Relaxed structures from a DFT study of Ga on As's site at the Ga core of the 30° Shockley partial in GaAs (F-43m)

They can include metastable forms and reference structures, such as a clean host or a free molecule. Learned potentials proposed many of the starting structures, and made any amorphous part.

The defect in the dipole's cell (As287Ga289, charge +1, net moment 1 μB), relaxed in r2SCAN:
576
Lattice="21.4436 -19.6645 0.9696 20.3312 19.6645 -0.8532 0 0 16.0337" pbc="T T T"
As 12.491 9.41 -0.36
Ga 28.721 10.223 -0.283
As 17.194 6.137 -0.183
Ga 26.449 6.948 -0.184
As 19.485 9.401 -0.168
As 26.422 9.396 -0.201
Ga 14.821 10.23 -0.247
Ga 21.801 10.213 -0.157
As 14.843 12.699 -0.237
Ga 17.177 13.505 -0.152
Ga 24.111 13.482 -0.153
As 21.908 2.854 -0.058
Ga 17.26 3.686 -0.112
Ga 24.208 3.675 -0.073
As 24.147 6.126 -0.139
Ga 19.513 6.947 -0.147
As 21.801 12.667 -0.13
As 24.134 15.935 -0.084
As 17.236 15.964 -0.082
Ga 19.571 16.788 -0.041
As 12.971 -0.454 0.146
As 19.727 -0.413 0.073
Ga 15.216 0.417 0.06
Ga 22.028 0.403 0.06
Ga 12.986 -2.914 0.29
Ga 26.841 -2.873 0.263
As 29.287 -6.942 0.41
As 31.638 -3.59 0.416
Ga 10.727 -6.302 0.471
Ga 31.615 -6.075 0.5
As 10.756 -3.893 0.477
As 8.391 -7.008 0.595
Ga 6.097 -2.898 0.716
Ga 34.001 -2.777 0.815
As 6.14 -0.425 0.854
Ga 3.902 0.446 0.955
As 41.204 -0.414 1.074
Ga 38.908 0.424 1.111
As 34.151 -0.332 1.242
As 4.221 2.887 1.198
Ga 6.582 3.688 1.265
As 6.636 6.146 1.37
Ga 34.486 3.78 1.516
As 34.523 6.214 1.549
Ga 8.981 6.929 1.559
Ga 11.325 10.254 1.618
As 11.427 2.811 1.685
As 32.188 3.009 1.707
As 13.688 6.133 1.723
Ga 29.893 7.022 1.706
As 29.885 9.454 1.709
As 9.582 -0.62 1.764
Ga 13.743 3.677 1.801
As 27.612 6.149 1.816
Ga 16.014 6.952 1.802
As 15.996 9.41 1.77
As 22.958 9.394 1.845
Ga 18.321 10.222 1.83
Ga 25.266 10.208 1.812
As 25.259 12.658 1.834
As 18.433 2.86 1.918
As 25.369 2.86 1.94
Ga 20.743 3.676 1.935
Ga 27.658 3.697 1.895
As 20.677 6.128 1.868
Ga 22.988 6.942 1.865
As 18.334 12.679 1.854
Ga 20.655 13.494 1.882
Ga 23.022 16.779 1.947
As 30.028 -0.404 2.026
As 20.705 15.95 1.955
As 16.282 -0.411 2.12
As 23.193 -0.421 2.081
Ga 11.765 0.398 2.078
Ga 18.581 0.412 2.08
Ga 25.478 0.408 2.069
As 18.731 -16.781 2.199
Ga 21.044 -15.951 2.167
As 21.106 -13.497 2.249
As 21.036 -3.683 2.2
Ga 16.409 -2.863 2.222
Ga 23.345 -2.872 2.208
Ga 16.5 -12.655 2.314
Ga 23.427 -12.681 2.261
As 16.5 -10.208 2.338
As 23.447 -10.225 2.292
Ga 18.81 -9.397 2.293
Ga 25.771 -9.415 2.337
As 25.761 -6.958 2.313
As 18.785 -6.947 2.278
Ga 21.096 -6.135 2.264
As 14.116 -3.698 2.31
As 28.042 -3.683 2.302
Ga 30.359 -2.827 2.339
Ga 14.154 -6.151 2.355
Ga 28.086 -6.141 2.386
Ga 9.554 -3.007 2.408
Ga 32.171 0.656 2.38
As 30.447 -10.259 2.487
Ga 11.873 -9.428 2.474
As 11.859 -6.988 2.499
As 32.79 -6.933 2.535
Ga 7.231 -6.2 2.615
Ga 35.131 -6.14 2.731
As 7.248 -3.755 2.667
Ga 7.493 0.416 2.743
As 35.187 -3.678 2.798
Ga 37.544 -2.878 2.908
As 2.832 -0.421 2.961
Ga 0.549 0.426 3.008
As 37.784 -0.423 3.11
Ga 35.504 0.386 3.199
As 7.796 2.828 3.258
As 35.62 2.87 3.456
Ga 10.169 3.587 3.61
As 10.162 6.072 3.596
Ga 33.375 7.01 3.57
As 12.492 9.405 3.648
Ga 31.079 3.859 3.718
As 31.049 6.272 3.7
Ga 12.49 6.93 3.701
Ga 28.729 10.236 3.734
As 14.926 2.857 3.85
As 17.187 6.129 3.824
Ga 26.455 6.959 3.824
As 19.485 9.401 3.838
As 26.427 9.408 3.81
Ga 14.824 10.219 3.763
As 14.846 12.682 3.776
As 28.84 2.87 3.876
Ga 17.251 3.675 3.9
Ga 24.213 3.679 3.936
As 24.153 6.132 3.872
Ga 19.508 6.945 3.862
Ga 21.802 10.216 3.851
As 21.811 12.673 3.876
Ga 17.178 13.491 3.862
Ga 24.125 13.492 3.855
As 17.236 15.947 3.941
As 24.176 15.951 3.922
Ga 28.911 0.393 4.048
As 21.914 2.859 3.953
Ga 19.565 16.778 3.975
As 19.763 -0.413 4.084
As 26.629 -0.42 4.096
Ga 15.058 0.413 4.093
Ga 22.055 0.409 4.078
As 22.187 -16.778 4.162
Ga 17.583 -15.951 4.22
Ga 24.516 -15.949 4.178
As 17.575 -3.684 4.224
As 24.526 -3.69 4.233
Ga 19.876 -2.864 4.196
As 12.733 -0.432 4.201
As 17.642 -13.494 4.296
As 24.584 -13.495 4.267
Ga 19.953 -12.675 4.261
Ga 26.916 -12.684 4.333
As 19.965 -10.22 4.293
Ga 22.281 -9.406 4.292
As 15.326 -6.955 4.344
As 22.262 -6.952 4.276
Ga 17.629 -6.135 4.284
Ga 24.582 -6.144 4.302
Ga 12.939 -2.88 4.303
Ga 26.841 -2.867 4.271
As 13.047 -10.224 4.445
As 26.948 -10.222 4.354
Ga 15.349 -9.401 4.354
As 29.295 -6.935 4.413
As 31.655 -3.583 4.406
Ga 29.282 -9.41 4.463
Ga 10.668 -6.134 4.491
Ga 31.625 -6.07 4.502
As 10.635 -3.656 4.502
As 8.38 -6.984 4.61
Ga 6.166 -2.901 4.719
Ga 34.042 -2.848 4.812
As 6.415 -0.438 4.813
Ga 4.09 0.419 4.927
Ga 32.26 0.657 4.876
As 41.169 -0.422 5.102
As 34.389 -0.431 5.225
Ga 38.891 0.424 5.153
As 4.248 2.875 5.197
Ga 6.596 3.678 5.259
As 6.645 6.139 5.366
Ga 34.521 3.772 5.478
As 34.539 6.208 5.546
Ga 8.985 6.928 5.56
Ga 11.325 10.25 5.624
As 11.384 2.786 5.716
As 32.241 2.982 5.657
As 13.675 6.114 5.735
Ga 29.898 7.014 5.726
As 29.888 9.449 5.727
Ga 13.721 3.651 5.819
As 27.615 6.146 5.822
Ga 16.007 6.936 5.811
As 15.995 9.393 5.778
Ga 18.32 10.212 5.839
Ga 25.261 10.206 5.822
As 18.435 2.863 5.925
As 25.379 2.86 5.947
Ga 20.743 3.679 5.941
Ga 27.669 3.692 5.857
As 20.676 6.13 5.876
Ga 22.986 6.943 5.871
As 22.954 9.394 5.855
As 18.338 12.669 5.864
As 25.251 12.654 5.85
Ga 20.659 13.49 5.888
Ga 23.03 16.784 5.944
As 30.263 -0.346 6.01
As 20.713 15.946 5.96
As 16.301 -0.416 6.07
As 23.209 -0.416 6.106
Ga 18.59 0.414 6.057
Ga 25.504 0.408 6.091
As 18.726 -16.78 6.204
Ga 21.041 -15.948 6.176
As 21.04 -3.681 6.214
Ga 16.409 -2.867 6.216
Ga 23.35 -2.868 6.218
As 21.105 -13.493 6.257
Ga 16.511 -12.654 6.316
Ga 23.424 -12.672 6.27
As 16.505 -10.207 6.349
As 23.449 -10.216 6.299
Ga 18.814 -9.396 6.303
Ga 25.776 -9.406 6.346
As 18.787 -6.945 6.292
As 25.773 -6.946 6.32
Ga 14.159 -6.154 6.349
Ga 21.099 -6.133 6.275
As 14.117 -3.703 6.289
As 28.074 -3.661 6.3
Ga 30.398 -2.79 6.328
Ga 11.625 0.386 6.275
Ga 11.873 -9.432 6.448
As 11.862 -6.994 6.441
Ga 28.101 -6.126 6.389
As 30.448 -10.261 6.492
As 32.788 -6.937 6.542
Ga 7.223 -6.209 6.64
Ga 9.52 -3.005 6.627
Ga 35.134 -6.166 6.747
As 7.221 -3.77 6.716
As 35.191 -3.708 6.817
Ga 37.541 -2.885 6.928
As 2.876 -0.414 6.904
Ga 7.348 0.436 6.945
Ga 0.59 0.427 6.972
As 37.765 -0.424 7.156
Ga 35.501 0.454 7.218
As 9.514 -0.612 7.256
As 7.756 2.854 7.287
As 35.627 2.904 7.459
Ga 10.146 3.603 7.632
As 10.152 6.081 7.607
Ga 33.381 7.01 7.567
Ga 31.086 3.754 7.675
As 31.077 6.197 7.697
Ga 12.485 6.931 7.709
As 12.49 9.403 7.655
Ga 28.72 10.223 7.744
As 17.191 6.138 7.836
Ga 26.45 6.948 7.827
As 26.421 9.396 7.817
Ga 14.828 10.204 7.771
As 14.856 12.66 7.783
As 14.946 2.856 7.857
As 28.827 2.891 7.877
Ga 17.257 3.688 7.906
Ga 24.211 3.677 7.938
As 24.147 6.128 7.879
Ga 19.509 6.949 7.871
As 19.482 9.402 7.852
Ga 21.798 10.214 7.861
As 21.799 12.668 7.89
Ga 17.183 13.487 7.87
Ga 24.109 13.483 7.867
As 24.132 15.936 7.937
Ga 29.035 0.45 7.988
As 21.91 2.856 7.96
As 17.247 15.944 7.952
Ga 19.58 16.779 7.983
As 19.729 -0.41 8.096
As 26.735 -0.41 8.086
Ga 15.211 0.418 8.078
Ga 22.032 0.405 8.085
As 22.194 -16.779 8.163
Ga 24.523 -15.952 8.177
Ga 17.604 -15.946 8.234
As 17.561 -3.679 8.234
As 24.543 -3.68 8.237
Ga 19.865 -2.861 8.204
As 12.967 -0.454 8.163
As 17.646 -13.491 8.305
As 24.587 -13.497 8.267
Ga 19.958 -12.672 8.272
Ga 26.921 -12.696 8.335
As 19.97 -10.217 8.302
Ga 22.286 -9.403 8.301
As 22.271 -6.947 8.284
Ga 17.619 -6.132 8.293
Ga 24.592 -6.136 8.308
Ga 12.985 -2.914 8.308
Ga 26.864 -2.865 8.268
As 26.948 -10.231 8.36
Ga 15.34 -9.401 8.361
As 15.312 -6.951 8.355
As 29.289 -6.943 8.421
As 31.635 -3.602 8.412
As 13.029 -10.209 8.451
Ga 29.28 -9.418 8.47
Ga 10.726 -6.3 8.491
Ga 31.618 -6.09 8.512
As 10.754 -3.892 8.496
As 8.389 -7.007 8.619
Ga 6.096 -2.897 8.736
Ga 34.009 -2.896 8.813
As 6.137 -0.424 8.875
Ga 3.9 0.445 8.978
As 41.242 -0.423 9.097
Ga 38.964 0.422 9.147
As 34.327 -0.445 9.178
As 4.218 2.887 9.217
Ga 6.58 3.686 9.282
As 6.633 6.142 9.387
Ga 34.556 3.768 9.507
As 34.538 6.204 9.551
Ga 8.978 6.924 9.575
Ga 11.321 10.242 9.633
Ga 32.271 0.634 9.713
As 11.425 2.811 9.702
As 32.239 3.025 9.713
As 13.686 6.133 9.741
Ga 29.91 6.989 9.714
As 29.893 9.429 9.726
As 9.58 -0.619 9.782
Ga 13.74 3.677 9.819
As 27.618 6.146 9.826
Ga 16.013 6.95 9.825
As 15.995 9.407 9.798
Ga 25.264 10.208 9.828
As 18.43 2.861 9.935
As 25.377 2.857 9.948
Ga 20.74 3.678 9.949
Ga 27.66 3.698 9.878
As 20.675 6.129 9.885
Ga 22.985 6.944 9.88
As 22.955 9.395 9.863
Ga 18.32 10.219 9.852
As 18.332 12.676 9.882
As 25.258 12.658 9.852
Ga 20.653 13.493 9.904
As 20.704 15.948 9.983
Ga 23.02 16.779 9.969
As 16.277 -0.412 10.137
As 23.233 -0.416 10.089
As 30.152 -0.413 10.098
Ga 11.763 0.398 10.096
Ga 18.574 0.413 10.096
Ga 25.535 0.407 10.065
As 18.737 -16.78 10.219
Ga 21.049 -15.95 10.186
As 21.045 -3.68 10.215
Ga 16.407 -2.864 10.239
Ga 23.357 -2.867 10.221
As 21.108 -13.495 10.266
Ga 16.514 -12.657 10.326
Ga 23.429 -12.68 10.278
As 23.449 -10.223 10.308
Ga 18.814 -9.397 10.308
As 25.765 -6.953 10.328
As 18.789 -6.946 10.294
Ga 21.102 -6.132 10.279
As 14.115 -3.701 10.327
As 28.056 -3.677 10.311
As 16.504 -10.21 10.352
Ga 25.773 -9.413 10.352
Ga 14.154 -6.154 10.371
Ga 28.092 -6.142 10.399
Ga 9.553 -3.006 10.426
Ga 30.394 -2.879 10.373
As 30.442 -10.266 10.504
Ga 11.874 -9.436 10.488
As 11.859 -6.995 10.515
As 32.781 -6.948 10.554
Ga 7.229 -6.197 10.634
Ga 35.131 -6.183 10.741
As 7.247 -3.754 10.686
As 35.178 -3.736 10.815
Ga 7.491 0.417 10.762
Ga 37.525 -2.889 10.925
As 2.831 -0.422 10.988
Ga 0.548 0.424 11.044
As 37.791 -0.428 11.108
Ga 35.528 0.4 11.261
As 7.795 2.829 11.276
As 35.633 2.888 11.486
Ga 10.168 3.587 11.628
As 10.161 6.072 11.614
Ga 33.387 6.989 11.583
Ga 31.05 3.79 11.749
As 31.068 6.217 11.71
Ga 12.489 6.932 11.719
As 12.489 9.407 11.667
Ga 28.732 10.228 11.743
As 17.186 6.13 11.845
Ga 26.454 6.956 11.835
As 26.428 9.405 11.822
Ga 14.819 10.226 11.789
As 14.836 12.692 11.807
As 14.925 2.857 11.867
As 28.803 2.89 11.895
Ga 17.25 3.676 11.918
Ga 24.212 3.679 11.944
As 24.153 6.13 11.883
Ga 19.507 6.945 11.881
As 19.484 9.4 11.859
Ga 21.801 10.216 11.87
As 21.811 12.672 11.896
Ga 17.168 13.502 11.884
Ga 24.125 13.492 11.873
As 24.177 15.95 11.941
As 21.914 2.857 11.963
As 17.217 15.96 11.969
Ga 19.55 16.782 11.996
As 19.766 -0.415 12.09
As 26.678 -0.423 12.103
Ga 15.056 0.413 12.11
Ga 22.059 0.407 12.075
Ga 28.952 0.449 12.082
As 22.184 -16.78 12.184
Ga 24.512 -15.952 12.198
Ga 17.6 -15.942 12.248
As 17.576 -3.687 12.239
As 24.535 -3.686 12.248
Ga 19.877 -2.866 12.209
As 12.732 -0.433 12.218
As 17.646 -13.487 12.317
As 24.579 -13.499 12.285
Ga 19.958 -12.671 12.281
As 19.967 -10.216 12.31
Ga 22.284 -9.404 12.309
As 22.266 -6.949 12.292
Ga 17.629 -6.138 12.299
Ga 24.587 -6.142 12.319
Ga 12.938 -2.881 12.319
Ga 26.857 -2.876 12.289
Ga 26.91 -12.692 12.35
As 26.938 -10.234 12.371
Ga 15.348 -9.409 12.369
As 15.324 -6.962 12.359
As 29.27 -6.961 12.433
As 31.607 -3.648 12.433
As 13.046 -10.242 12.457
Ga 29.269 -9.429 12.481
Ga 10.668 -6.138 12.506
Ga 31.595 -6.118 12.525
As 10.635 -3.659 12.517
As 8.381 -6.99 12.623
Ga 6.166 -2.9 12.737
Ga 33.948 -2.813 12.729
As 6.415 -0.436 12.833
Ga 4.089 0.419 12.95
As 41.136 -0.418 13.129
Ga 34.277 -0.439 13.155
Ga 38.842 0.417 13.197
As 4.248 2.875 13.215
Ga 6.596 3.678 13.277
As 6.645 6.138 13.384
Ga 34.522 3.764 13.53
As 34.53 6.204 13.572
Ga 8.985 6.928 13.578
Ga 11.324 10.254 13.645
Ga 32.213 0.596 13.678
As 11.386 2.788 13.733
As 32.202 3.019 13.738
Ga 29.903 6.998 13.735
As 29.89 9.436 13.732
Ga 13.722 3.653 13.836
As 13.675 6.116 13.754
As 27.611 6.151 13.836
Ga 16.005 6.941 13.832
As 15.993 9.401 13.801
Ga 25.263 10.203 13.837
As 18.437 2.86 13.94
Ga 27.643 3.703 13.902
As 20.678 6.127 13.891
Ga 22.988 6.941 13.887
As 22.956 9.392 13.87
Ga 18.319 10.217 13.857
As 18.334 12.675 13.881
As 25.253 12.651 13.865
Ga 20.656 13.493 13.905
As 25.362 2.857 13.958
Ga 20.745 3.676 13.955
As 20.709 15.949 13.975
Ga 23.027 16.785 13.96
As 16.302 -0.418 14.083
As 23.197 -0.421 14.102
As 30.077 -0.392 14.14
Ga 18.593 0.411 14.067
Ga 25.487 0.406 14.084
As 18.719 -16.782 14.235
Ga 21.034 -15.95 14.199
As 21.038 -3.684 14.229
Ga 16.409 -2.869 14.231
Ga 23.348 -2.872 14.232
As 21.101 -13.495 14.278
Ga 16.506 -12.657 14.339
Ga 23.421 -12.676 14.289
As 23.444 -10.221 14.318
Ga 18.811 -9.398 14.321
As 25.761 -6.955 14.34
As 18.784 -6.947 14.308
Ga 21.097 -6.136 14.291
As 14.117 -3.706 14.304
As 28.053 -3.681 14.331
Ga 11.627 0.387 14.292
As 16.501 -10.209 14.367
Ga 25.77 -9.413 14.365
Ga 14.159 -6.158 14.364
Ga 28.088 -6.143 14.414
Ga 30.382 -2.844 14.378
As 30.446 -10.261 14.511
Ga 11.874 -9.44 14.461
As 11.862 -7 14.454
As 32.781 -6.933 14.565
Ga 9.521 -3.006 14.642
Ga 7.224 -6.21 14.652
As 7.223 -3.771 14.73
Ga 35.112 -6.106 14.761
As 35.138 -3.623 14.816
Ga 37.496 -2.846 14.941
As 2.864 -0.413 14.921
Ga 0.573 0.425 14.991
Ga 7.352 0.437 14.961
As 37.631 -0.383 15.178
Ga 35.3 0.512 15.221
As 9.517 -0.613 15.271
As 7.759 2.855 15.304
As 35.612 2.935 15.527
Ga 10.148 3.605 15.65
As 10.154 6.084 15.625
Ga 33.369 7.012 15.598
As 31.057 6.222 15.728
Ga 12.487 6.935 15.727
Ga 31.045 3.786 15.767
As 14.948 2.855 15.873
As 28.79 2.896 15.907
As 26.62 -0.423 16.112
Ga 28.876 0.451 16.08
As 22.193 -16.78 16.182
Ga 24.522 -15.953 16.195
As 17.559 -3.68 16.25
Ga 19.864 -2.863 16.219
Ga 17.588 -15.935 16.259
As 17.642 -13.483 16.329
As 24.586 -13.498 16.285
Ga 19.954 -12.67 16.291
As 19.967 -10.217 16.32
Ga 22.282 -9.406 16.32
As 22.263 -6.953 16.302
Ga 17.618 -6.133 16.31
Ga 24.581 -6.144 16.329
As 24.525 -3.69 16.258
Ga 26.92 -12.696 16.352
As 26.947 -10.232 16.378
Ga 15.337 -9.401 16.381
As 15.31 -6.951 16.371
As 13.025 -10.207 16.469
Ga 29.28 -9.416 16.489
